Relaxed structures from a DFT study of Sn on Al's site at the I1 stacking fault on (0001) in AlN (P63mc)

They can include metastable forms and reference structures, such as a clean host or a free molecule. Learned potentials proposed many of the starting structures, and made any amorphous part.

A guest at one site (Al131N132Sn, charge +1), relaxed in r2SCAN:
264
Lattice="9.3213 -5.3817 0 0 10.7633 0 -1.5536 0.8969 27.4203" pbc="T T T"
N 4.66 -2.69 1.886
N 7.769 -2.691 1.887
N 0.001 0.001 1.888
N 3.107 0.001 1.887
N 6.214 0.001 1.886
N 1.554 2.69 1.888
N 4.66 2.691 1.887
N 7.769 2.692 1.886
N 0 5.381 1.886
N 3.108 5.381 1.886
N 6.215 5.382 1.886
N 1.554 8.074 1.887
Al 7.769 -4.485 2.471
Al 3.108 -1.793 2.471
Al 6.215 -1.793 2.468
Al 1.554 0.897 2.474
Al 4.661 0.897 2.471
Al 7.768 0.897 2.468
Al 0.001 3.588 2.471
Al 3.107 3.588 2.471
Al 6.215 3.588 2.468
Al 1.554 6.279 2.468
Al 4.661 6.279 2.468
Al 0 8.971 2.471
N 7.769 -4.485 4.374
N 3.108 -1.792 4.374
N 6.215 -1.794 4.368
N 1.554 0.897 4.378
N 4.66 0.896 4.374
N 7.768 0.897 4.369
N 0.002 3.588 4.374
N 3.106 3.588 4.374
N 6.214 3.588 4.368
N 1.554 6.279 4.368
N 4.661 6.279 4.369
N 0 8.971 4.374
Al 4.663 -2.691 4.949
Al 7.767 -2.69 4.949
Al 6.216 -0.001 4.949
Al 4.662 2.692 4.949
Al 7.767 2.691 4.949
Al 0.001 5.384 4.949
Al 3.107 5.384 4.949
Al 6.213 5.381 4.949
Al 1.554 8.072 4.949
Al 0.001 0 4.957
Al 3.107 0 4.957
Al 1.554 2.691 4.957
N 4.664 -2.692 6.852
N 7.766 -2.689 6.852
N 0.001 0.001 6.869
N 3.107 0.001 6.869
N 6.217 -0.001 6.852
N 1.554 2.691 6.869
N 4.664 2.693 6.852
N 7.766 2.69 6.852
N 0.001 5.385 6.852
N 3.107 5.385 6.852
N 6.212 5.38 6.852
N 1.554 8.07 6.852
Al 7.759 -4.481 7.427
Al 6.214 -1.793 7.435
Al 1.554 0.897 7.442
Al 4.67 0.901 7.427
Al 7.768 0.897 7.432
Al -0.007 3.594 7.427
Al 3.115 3.594 7.427
Al 6.216 3.589 7.435
Al 1.554 6.278 7.435
Al 4.661 6.279 7.432
Al -0.001 8.96 7.427
Al 3.109 8.96 7.427
N 6.214 -1.793 9.341
N 4.674 0.902 9.332
N 7.768 0.897 9.336
N -0.01 3.597 9.332
N 3.118 3.597 9.332
N 6.215 3.588 9.341
N 1.554 6.279 9.341
N 4.661 6.279 9.336
N 7.755 6.283 9.332
N -0.002 8.956 9.332
N 3.111 8.956 9.332
N 1.554 0.897 9.381
Al 7.766 -2.689 9.921
Al 3.14 -0.018 9.871
Al 6.224 -0.002 9.922
Al 1.554 2.728 9.871
Al 4.664 2.693 9.921
Al 7.762 2.684 9.922
Al -0.002 5.391 9.922
Al 3.11 5.391 9.922
Al 6.206 5.38 9.922
Al 1.554 8.07 9.921
Al 4.668 8.066 9.922
Al -0.032 10.745 9.871
N 7.776 -2.695 11.831
N 3.224 -0.067 11.788
N 6.235 -0.008 11.829
N 4.653 2.687 11.831
N 7.751 2.678 11.829
N 1.554 2.826 11.788
N -0.002 5.404 11.829
N 3.11 5.404 11.829
N 6.195 5.374 11.829
N 1.554 8.082 11.831
N 4.679 8.06 11.829
N -0.116 10.697 11.788
Al 6.219 -1.796 12.428
Sn 1.554 0.897 12.42
Al 4.721 0.903 12.434
Al 7.768 0.897 12.43
Al -0.035 3.637 12.434
Al 3.143 3.637 12.434
Al 6.211 3.586 12.428
Al 1.554 6.283 12.428
Al 4.661 6.279 12.43
Al 7.708 6.285 12.434
Al -0.024 8.915 12.434
Al 3.132 8.915 12.434
N 7.769 -4.483 14.339
N 3.106 -1.794 14.339
N 6.214 -1.793 14.338
N 4.661 0.899 14.339
N 7.768 0.897 14.34
N -0.001 3.587 14.339
N 3.109 3.587 14.339
N 6.215 3.588 14.338
N 1.554 6.278 14.338
N 4.661 6.279 14.34
N 0.002 8.97 14.339
N 1.554 0.897 14.475
Al 6.208 -3.585 14.959
Al 4.663 -0.898 14.958
Al 7.763 -0.892 14.959
Al -0.036 1.815 14.999
Al 3.144 1.815 14.999
Al 6.221 1.797 14.959
Al 1.554 4.488 14.958
Al 4.667 4.489 14.959
Al 7.766 4.484 14.958
Al 0 7.169 14.959
Al 3.109 7.169 14.959
Al 1.554 9.825 14.999
N 6.215 -3.588 16.849
N 4.66 -0.896 16.849
N 7.768 -0.896 16.849
N 6.215 1.794 16.849
N 1.554 4.484 16.849
N 4.661 4.485 16.849
N 7.769 4.486 16.849
N 0 7.176 16.849
N 3.108 7.176 16.849
N -0.006 1.798 16.871
N 3.114 1.798 16.871
N 1.554 9.859 16.871
Al 3.113 -1.798 17.464
Al 6.215 -1.794 17.454
Al 1.554 0.897 17.463
Al 4.668 0.895 17.464
Al 7.768 0.897 17.454
Al -0.001 3.595 17.464
Al 3.109 3.595 17.464
Al 6.214 3.588 17.454
Al 1.554 6.279 17.454
Al 4.661 6.279 17.454
Al 7.762 6.276 17.464
Al -0.005 8.965 17.464
N 6.215 -1.794 19.344
N 1.554 0.897 19.35
N 7.768 0.897 19.344
N 6.214 3.588 19.345
N 1.554 6.279 19.344
N 4.661 6.279 19.344
N 3.11 -1.795 19.35
N 4.663 0.896 19.35
N 0.001 3.591 19.35
N 3.107 3.591 19.35
N 7.766 6.278 19.35
N -0.002 8.969 19.35
Al 6.213 -3.587 19.948
Al 1.554 -0.898 19.948
Al 7.767 -0.896 19.948
Al 0 1.795 19.948
Al 3.109 1.795 19.948
Al 6.216 1.795 19.948
Al 4.662 4.486 19.948
Al 0 7.174 19.948
Al 3.108 7.174 19.948
Al 4.663 -0.898 19.951
Al 1.554 4.487 19.951
Al 7.767 4.484 19.95
N 6.214 -3.587 21.84
N 1.554 -0.897 21.84
N 4.662 -0.897 21.841
N 7.768 -0.896 21.84
N 0 1.794 21.84
N 3.108 1.794 21.84
N 6.215 1.795 21.84
N 1.554 4.486 21.841
N 4.662 4.485 21.84
N 7.768 4.485 21.841
N 0.001 7.175 21.84
N 3.108 7.175 21.84
Al 7.768 -4.484 22.436
Al 3.108 -1.794 22.436
Al 6.215 -1.794 22.438
Al 1.554 0.897 22.436
Al 4.661 0.897 22.436
Al 7.768 0.897 22.437
Al 0 3.588 22.436
Al 3.108 3.588 22.436
Al 6.215 3.588 22.438
Al 1.554 6.279 22.438
Al 4.661 6.279 22.437
Al 0 8.969 22.436
N 7.768 -4.484 24.33
N 3.108 -1.794 24.33
N 6.215 -1.794 24.331
N 1.554 0.897 24.33
N 4.661 0.897 24.33
N 7.768 0.897 24.331
N 0 3.588 24.33
N 3.108 3.588 24.33
N 6.215 3.588 24.331
N 1.554 6.279 24.331
N 4.661 6.279 24.331
N 0 8.97 24.33
Al 6.215 -3.588 24.923
Al 1.554 -0.896 24.923
Al 4.661 -0.897 24.923
Al 7.768 -0.897 24.923
Al 0 1.794 24.923
Al 3.107 1.794 24.923
Al 6.215 1.794 24.923
Al 1.554 4.485 24.923
Al 4.661 4.485 24.923
Al 7.768 4.485 24.923
Al 0 7.176 24.923
Al 3.108 7.176 24.923
N 6.215 -3.588 26.82
N 1.554 -0.896 26.819
N 4.661 -0.897 26.82
N 7.769 -0.897 26.82
N 0 1.794 26.819
N 3.107 1.794 26.819
N 6.215 1.794 26.819
N 1.554 4.485 26.819
N 4.661 4.485 26.82
N 7.768 4.485 26.819
N 0 7.176 26.82
N 3.108 7.176 26.819
Al 3.107 -1.793 27.407
Al 6.215 -1.794 27.408
Al -1.553 0.898 27.408
Al 1.554 0.898 27.408
Al 4.661 0.898 27.407
Al 0.001 3.588 27.408
Al 3.107 3.588 27.408
Al 6.215 3.588 27.407
Al -1.553 6.279 27.407
Al 1.554 6.279 27.407
Al 4.661 6.279 27.407
Al 0.001 8.97 27.408

A guest at one site (Al131N132Sn, charge +1), relaxed in r2SCAN:
264
Lattice="9.3213 -5.3817 0 0 10.7633 0 -1.5536 0.8969 27.4203" pbc="T T T"
N 4.661 -2.691 1.89
N 7.769 -2.691 1.89
N 0.001 0 1.89
N 3.107 0 1.889
N 6.215 -0.001 1.89
N 1.554 2.69 1.89
N 4.661 2.69 1.89
N 7.768 2.69 1.89
N 0.001 5.381 1.89
N 3.108 5.381 1.89
N 6.215 5.381 1.89
N 1.554 8.072 1.89
Al 7.769 -4.485 2.479
Al 3.108 -1.794 2.477
Al 6.215 -1.795 2.478
Al 1.554 0.897 2.478
Al 4.661 0.896 2.477
Al 7.769 0.896 2.478
Al 0.001 3.587 2.479
Al 3.107 3.587 2.478
Al 6.215 3.588 2.477
Al 1.554 6.278 2.477
Al 4.661 6.278 2.478
Al 0.001 8.97 2.478
N 7.769 -4.485 4.378
N 3.108 -1.794 4.376
N 6.216 -1.795 4.376
N 1.554 0.897 4.378
N 4.661 0.896 4.376
N 7.769 0.897 4.376
N 0.001 3.587 4.378
N 3.107 3.587 4.376
N 6.215 3.588 4.376
N 1.554 6.278 4.376
N 4.661 6.278 4.376
N 0.001 8.97 4.376
Al 4.662 -2.691 4.959
Al 7.769 -2.691 4.962
Al 0.001 0 4.962
Al 3.108 -0.001 4.961
Al 6.215 -0.001 4.959
Al 1.554 2.69 4.962
Al 4.661 2.69 4.959
Al 7.768 2.691 4.959
Al 0.001 5.381 4.961
Al 3.107 5.381 4.959
Al 6.215 5.381 4.961
Al 1.554 8.072 4.959
N 4.662 -2.692 6.86
N 7.769 -2.692 6.866
N 0.001 0 6.866
N 3.108 -0.001 6.864
N 6.215 -0.001 6.86
N 1.554 2.69 6.866
N 4.661 2.69 6.86
N 7.769 2.691 6.86
N 0.001 5.382 6.864
N 3.107 5.381 6.86
N 6.214 5.381 6.864
N 1.554 8.073 6.86
Al 6.214 -1.794 7.442
Al 1.555 0.896 7.444
Al 4.664 0.897 7.44
Al 7.767 0.898 7.44
Al 0.001 3.589 7.444
Al 3.109 3.588 7.442
Al 6.214 3.585 7.44
Al 1.556 6.28 7.44
Al 4.659 6.279 7.44
Al 7.767 6.277 7.444
Al 0.001 8.968 7.442
Al 3.109 8.967 7.44
N 6.214 -1.794 9.346
N 4.666 0.896 9.342
N 7.766 0.901 9.342
N 3.108 3.588 9.346
N 6.212 3.583 9.342
N 1.557 6.283 9.342
N 4.656 6.278 9.342
N 0.001 8.968 9.346
N 3.11 8.965 9.342
N 1.558 0.895 9.353
N 0.001 3.591 9.353
N 7.765 6.276 9.353
Al 7.765 -2.69 9.918
Al 3.12 -0.008 9.913
Al 6.218 0 9.926
Al 1.557 2.692 9.918
Al 4.66 2.687 9.926
Al 7.767 2.693 9.926
Al 0.001 5.395 9.913
Al 3.105 5.382 9.926
Al 6.203 5.374 9.913
Al 1.556 8.075 9.926
Al 4.663 8.069 9.926
Al 0.001 10.759 9.918
N 7.772 -2.693 11.832
N 0.001 0.003 11.832
N 3.13 -0.013 11.815
N 6.224 -0.003 11.833
N 1.551 2.689 11.832
N 4.654 2.684 11.833
N 7.766 2.7 11.833
N 0.001 5.407 11.815
N 3.098 5.378 11.833
N 6.193 5.368 11.815
N 1.556 8.081 11.833
N 4.668 8.065 11.833
Al 1.583 0.88 12.349
Al 0.001 3.62 12.349
Al 7.74 6.262 12.349
Al 3.118 -1.801 12.413
Al 6.216 -1.795 12.417
Al 4.672 0.891 12.413
Al 7.768 0.908 12.413
Al 3.106 3.586 12.417
Al 6.205 3.581 12.413
Al 1.554 6.29 12.413
Al 4.651 6.272 12.413
Al 0.001 8.971 12.417
N 3.128 -1.807 14.333
N 6.225 -1.8 14.341
N 1.672 0.828 14.278
N 4.682 0.885 14.333
N 7.768 0.921 14.333
N 3.098 3.582 14.341
N 6.194 3.575 14.333
N 0.001 3.724 14.278
N 7.65 6.21 14.278
N 1.555 6.302 14.333
N 4.64 6.267 14.333
N 0.001 8.98 14.341
Al 4.668 -0.901 14.947
Al 7.738 -0.847 14.948
Sn 0.001 1.793 14.92
Al 3.167 1.795 14.947
Al 6.215 1.793 14.945
Al 7.74 4.432 14.947
Al 1.585 4.535 14.947
Al 4.655 4.481 14.947
Al 0.001 7.183 14.947
Al 3.108 7.175 14.945
Al 6.155 7.176 14.948
Al 1.583 9.814 14.948
N 1.556 -0.893 16.841
N 4.665 -0.899 16.844
N 7.773 -0.897 16.841
N 3.105 1.789 16.841
N 6.215 1.793 16.842
N 1.549 4.484 16.841
N 4.658 4.482 16.844
N 7.766 4.488 16.841
N 0.001 7.179 16.844
N 3.108 7.175 16.842
N 6.217 7.171 16.841
N 0.001 1.793 16.968
Al 3.114 -1.798 17.449
Al 6.216 -1.795 17.449
Al 4.667 0.893 17.449
Al 7.768 0.904 17.449
Al 3.107 3.587 17.449
Al 6.209 3.584 17.449
Al 1.554 6.285 17.449
Al 4.655 6.275 17.449
Al 0.001 8.97 17.449
Al 1.59 0.876 17.494
Al 0.001 3.628 17.494
Al 7.733 6.258 17.494
N 3.107 -1.794 19.34
N 6.217 -1.795 19.341
N 4.661 0.897 19.34
N 7.768 0.896 19.34
N 3.106 3.586 19.341
N 6.215 3.587 19.34
N 1.554 6.278 19.34
N 4.661 6.278 19.34
N 0.001 8.971 19.341
N 1.56 0.893 19.365
N 0.001 3.594 19.365
N 7.763 6.275 19.365
Al 4.661 -0.897 19.945
Al 6.215 1.793 19.945
Al 4.661 4.484 19.945
Al 0.001 7.175 19.945
Al 3.108 7.175 19.945
Al 7.763 -0.893 19.956
Al 0.001 1.793 19.958
Al 3.115 1.796 19.956
Al 1.56 4.489 19.956
Al 7.767 4.477 19.956
Al 6.208 7.178 19.956
Al 1.555 9.859 19.956
N 6.213 -3.587 21.842
N 4.661 -0.897 21.836
N 7.766 -0.896 21.842
N 0.001 1.793 21.843
N 3.11 1.795 21.842
N 6.215 1.793 21.835
N 1.556 4.485 21.842
N 4.661 4.484 21.836
N 7.768 4.482 21.842
N 0.001 7.175 21.836
N 3.108 7.175 21.835
N 1.554 9.864 21.842
Al 3.109 -1.795 22.44
Al 6.213 -1.793 22.442
Al 1.555 0.896 22.441
Al 4.663 0.896 22.44
Al 7.768 0.898 22.44
Al 0.001 3.589 22.441
Al 3.109 3.588 22.442
Al 6.213 3.586 22.44
Al 1.554 6.28 22.44
Al 4.66 6.277 22.44
Al 7.767 6.277 22.441
Al 0.001 8.967 22.442
N 7.768 -4.485 24.332
N 3.109 -1.795 24.331
N 6.214 -1.794 24.332
N 1.555 0.896 24.332
N 4.662 0.896 24.331
N 7.768 0.897 24.331
N 0.001 3.588 24.332
N 3.108 3.588 24.332
N 6.214 3.587 24.331
N 1.554 6.279 24.331
N 4.661 6.278 24.331
N 0.001 8.968 24.332
Al 6.214 -3.588 24.928
Al 1.555 -0.898 24.928
Al 4.661 -0.897 24.929
Al 7.768 -0.897 24.928
Al 0.001 1.793 24.927
Al 3.108 1.793 24.928
Al 6.215 1.793 24.928
Al 1.554 4.485 24.928
Al 4.661 4.484 24.929
Al 7.768 4.484 24.928
Al 0.001 7.175 24.929
Al 3.108 7.175 24.928
N 6.215 -3.588 26.821
N 1.554 -0.898 26.821
N 4.661 -0.897 26.822
N 7.768 -0.897 26.821
N 0.001 1.794 26.821
N 3.108 1.793 26.821
N 6.215 1.793 26.822
N 1.554 4.484 26.821
N 4.661 4.484 26.822
N 7.768 4.484 26.821
N 0.001 7.175 26.822
N 3.108 7.175 26.822
Al 3.108 -1.794 27.414
Al 6.215 -1.794 27.414
Al -1.553 0.897 27.414
Al 1.554 0.897 27.413
Al 4.661 0.897 27.414
Al 0 3.587 27.414
Al 3.108 3.587 27.414
Al 6.215 3.587 27.414
Al -1.553 6.278 27.414
Al 1.554 6.278 27.414
Al 4.661 6.278 27.414
Al 0.001 8.969 27.414

A guest at one site (Al131N132Sn, charge +1), relaxed in r2SCAN:
264
Lattice="9.3213 -5.3817 0 0 10.7633 0 -1.5536 0.8969 27.4203" pbc="T T T"
N 4.661 -2.691 1.878
N 7.769 -2.69 1.883
N 0.001 0 1.883
N 3.106 0 1.883
N 6.214 0 1.877
N 1.554 2.691 1.888
N 4.66 2.692 1.883
N 7.768 2.691 1.878
N 0 5.38 1.883
N 3.108 5.38 1.883
N 6.215 5.382 1.877
N 1.554 8.072 1.877
Al 6.213 -1.793 2.459
Al 1.554 0.897 2.466
Al 4.662 0.896 2.459
Al 7.766 0.897 2.459
Al 0 3.588 2.467
Al 3.107 3.588 2.466
Al 6.216 3.589 2.459
Al 1.554 6.28 2.459
Al 4.663 6.279 2.459
Al 7.767 6.278 2.459
Al 0 8.967 2.459
Al 3.107 8.967 2.459
N 6.212 -1.792 4.362
N 1.554 0.897 4.378
N 4.663 0.895 4.361
N 7.765 0.898 4.362
N 0 3.587 4.378
N 3.107 3.587 4.378
N 6.217 3.589 4.362
N 1.554 6.281 4.361
N 4.664 6.28 4.362
N 7.765 6.277 4.361
N 0.001 8.966 4.362
N 3.107 8.966 4.362
Al 4.661 -2.691 4.942
Al 7.759 -2.695 4.936
Al 3.115 -0.006 4.936
Al 6.215 -0.001 4.945
Al 1.554 2.691 4.95
Al 4.67 2.687 4.936
Al 7.768 2.691 4.942
Al -0.001 5.391 4.936
Al 3.109 5.391 4.936
Al 6.214 5.381 4.945
Al 1.554 8.073 4.945
Al -0.008 10.757 4.936
N 4.661 -2.691 6.846
N 7.754 -2.696 6.841
N 3.118 -0.01 6.841
N 4.674 2.686 6.841
N 7.768 2.691 6.846
N -0.003 5.395 6.841
N 3.11 5.395 6.841
N -0.011 10.754 6.841
N 6.214 0 6.852
N 1.554 2.691 6.887
N 6.215 5.382 6.852
N 1.554 8.072 6.852
Al 6.205 -1.792 7.432
Al 1.554 0.86 7.378
Al 4.662 0.896 7.432
Al 7.761 0.904 7.432
Al -0.032 3.606 7.378
Al 3.139 3.606 7.378
Al 6.223 3.59 7.432
Al 1.554 6.28 7.432
Al 4.667 6.285 7.432
Al 7.766 6.277 7.432
Al -0.003 8.96 7.432
Al 3.11 8.96 7.432
N 7.778 -4.479 9.344
N 6.194 -1.785 9.338
N 1.554 0.763 9.293
N 4.65 0.903 9.344
N 7.749 0.91 9.338
N 6.235 3.597 9.338
N -0.116 3.654 9.293
N 3.223 3.654 9.293
N 1.554 6.266 9.344
N 4.679 6.292 9.338
N -0.002 8.947 9.338
N 3.109 8.947 9.338
Al 4.661 -2.691 9.94
Al 7.709 -2.693 9.944
Al 3.138 -0.05 9.944
Al 6.209 0.003 9.937
Sn 1.554 2.691 9.926
Al 4.719 2.689 9.944
Al 7.768 2.691 9.94
Al -0.028 5.433 9.944
Al 3.135 5.433 9.944
Al 6.22 5.385 9.937
Al 1.554 8.066 9.937
Al -0.031 10.714 9.944
N 4.661 -2.691 11.838
N 7.77 -2.687 11.838
N 0.005 0 11.838
N 3.103 0 11.838
N 6.21 0.002 11.836
N 4.659 2.695 11.838
N 7.768 2.691 11.838
N -0.003 5.378 11.838
N 3.11 5.378 11.838
N 6.218 5.384 11.836
N 1.554 8.068 11.836
N 1.554 2.691 11.973
Al 7.768 -4.484 12.445
Al 6.207 -1.789 12.445
Al 4.66 0.897 12.445
Al 7.76 0.9 12.445
Al 6.221 3.593 12.445
Al 1.554 6.278 12.445
Al 4.668 6.282 12.445
Al 0.001 8.961 12.445
Al 3.106 8.961 12.445
Al 1.554 0.854 12.495
Al -0.037 3.609 12.495
Al 3.144 3.609 12.495
N 7.77 -4.483 14.347
N 6.213 -1.792 14.347
N 4.658 0.898 14.347
N 7.766 0.897 14.347
N 6.215 3.59 14.347
N 1.554 6.276 14.347
N 4.663 6.278 14.347
N 0.001 8.968 14.347
N 3.106 8.968 14.347
N 1.554 0.889 14.375
N -0.007 3.592 14.375
N 3.114 3.592 14.375
Al 6.215 -3.586 14.963
Al 4.659 -0.897 14.963
Al 7.758 -0.891 14.976
Al -0.004 1.792 14.978
Al 3.111 1.792 14.978
Al 6.213 1.796 14.963
Al 1.554 4.489 14.978
Al 4.67 4.49 14.976
Al 7.77 4.485 14.963
Al -0.001 7.174 14.963
Al 3.108 7.174 14.963
Al 1.554 9.855 14.976
N 6.215 -3.587 16.854
N 4.66 -0.897 16.854
N 7.765 -0.895 16.862
N -0.001 1.793 16.863
N 3.108 1.793 16.863
N 6.214 1.795 16.854
N 1.554 4.486 16.863
N 4.664 4.486 16.862
N 7.769 4.485 16.854
N 0 7.175 16.854
N 3.107 7.175 16.854
N 1.554 9.863 16.862
Al 3.108 -1.796 17.458
Al 6.212 -1.794 17.458
Al 1.554 0.895 17.46
Al 4.662 0.896 17.458
Al 7.767 0.899 17.458
Al -0.002 3.589 17.46
Al 3.109 3.589 17.46
Al 6.216 3.588 17.458
Al 1.554 6.28 17.458
Al 4.662 6.28 17.458
Al 7.766 6.278 17.458
Al -0.001 8.968 17.458
N 3.108 -1.794 19.349
N 6.213 -1.794 19.349
N 4.662 0.896 19.349
N 7.768 0.898 19.349
N 6.215 3.587 19.349
N 1.554 6.28 19.349
N 4.661 6.279 19.349
N 7.767 6.278 19.349
N -0.001 8.969 19.349
N 1.554 0.896 19.35
N 0 3.588 19.35
N 3.108 3.588 19.35
Al 6.214 -3.588 19.947
Al 1.554 -0.898 19.946
Al 4.661 -0.897 19.947
Al 7.767 -0.897 19.946
Al 0 1.794 19.946
Al 3.107 1.794 19.946
Al 6.214 1.794 19.947
Al 1.554 4.485 19.946
Al 4.661 4.485 19.946
Al 7.768 4.484 19.947
Al 0 7.176 19.947
Al 3.107 7.176 19.947
N 6.214 -3.588 21.84
N 1.554 -0.897 21.84
N 4.661 -0.897 21.84
N 7.768 -0.897 21.839
N 0 1.794 21.839
N 3.107 1.794 21.84
N 6.214 1.794 21.84
N 1.553 4.485 21.84
N 4.661 4.485 21.84
N 7.768 4.485 21.84
N 0 7.175 21.84
N 3.107 7.175 21.84
Al 7.768 -4.485 22.432
Al 3.107 -1.794 22.432
Al 6.214 -1.794 22.433
Al 1.553 0.897 22.432
Al 4.661 0.897 22.433
Al 7.768 0.897 22.433
Al 0 3.588 22.432
Al 3.107 3.588 22.432
Al 6.214 3.588 22.432
Al 1.554 6.278 22.432
Al 4.661 6.279 22.433
Al 0 8.969 22.433
N 7.768 -4.484 24.329
N 3.107 -1.794 24.329
N 6.215 -1.794 24.329
N 1.553 0.897 24.328
N 4.661 0.897 24.329
N 7.768 0.896 24.329
N 0 3.588 24.328
N 3.107 3.588 24.328
N 6.214 3.588 24.329
N 1.553 6.278 24.329
N 4.661 6.279 24.329
N 0 8.969 24.329
Al 6.215 -3.588 24.917
Al 1.554 -0.897 24.916
Al 4.661 -0.897 24.916
Al 7.768 -0.897 24.918
Al 0 1.794 24.917
Al 3.107 1.794 24.917
Al 6.215 1.794 24.916
Al 1.553 4.484 24.917
Al 4.66 4.484 24.916
Al 7.768 4.485 24.916
Al 0 7.175 24.917
Al 3.107 7.175 24.916
N 6.215 -3.588 26.816
N 1.554 -0.896 26.815
N 4.661 -0.898 26.815
N 7.769 -0.898 26.817
N 0 1.795 26.817
N 3.107 1.794 26.816
N 6.215 1.793 26.815
N 1.553 4.484 26.817
N 4.66 4.484 26.815
N 7.768 4.485 26.815
N 0 7.175 26.816
N 3.106 7.175 26.815
Al 3.107 -1.794 27.398
Al 6.215 -1.794 27.401
Al -1.553 0.897 27.401
Al 1.553 0.897 27.401
Al 4.661 0.897 27.398
Al 7.768 0.896 27.401
Al 0 3.588 27.403
Al 3.107 3.588 27.401
Al 6.214 3.588 27.398
Al 1.554 6.278 27.401
Al 4.661 6.278 27.398
Al 0 8.969 27.398
